Relaxed crystal structures

Al4V2O9 (P-3c1), relaxed in r2SCAN:
{"group": "P-3c1", "cell": {"a": 4.869, "c": 13.24}, "sites": [["Al", "4d", "1/3", "2/3", 0.0181], ["Al", "4d", "1/3", "2/3", 0.3159], ["V", "4c", 0, 0, 0.146], ["O", "6f", 0.3188, 0, 0.25], ["O", "12g", 0.027, 0.3761, 0.9185]]}

Fe2Al4O9 (P-3c1), relaxed in r2SCAN:
{"group": "P-3c1", "cell": {"a": 4.869, "c": 13.23}, "sites": [["Al", "4d", "1/3", "2/3", 0.0179], ["Al", "4d", "1/3", "2/3", 0.3143], ["Fe", "4c", 0, 0, 0.1442], ["O", "6f", 0.3215, 0, 0.25], ["O", "12g", 0.0275, 0.3755, 0.9185]]}

Li2ZnMnF6 (R-3), relaxed in r2SCAN:
{"group": "R-3", "cell": {"a": 5.103, "c": 14.781}, "sites": [["Li", "6c", 0, 0, 0.3036], ["Zn", "3a", 0, 0, 0], ["Mn", "3b", 0, 0, 0.5], ["F", "18f", 0.0091, 0.3197, 0.5933]]}

Li2ZnMnF6 (R3), relaxed in r2SCAN:
{"group": "R3", "cell": {"a": 5.132, "c": 13.898}, "sites": [["Li", "3a", 0, 0, 0.293], ["Li", "3a", 0, 0, 0.7912], ["Zn", "3a", 0, 0, -0.0006], ["Mn", "3a", 0, 0, 0.5026], ["F", "9b", 0.0225, 0.3742, 0.5665], ["F", "9b", 1.0038, 0.6895, 0.3978]]}
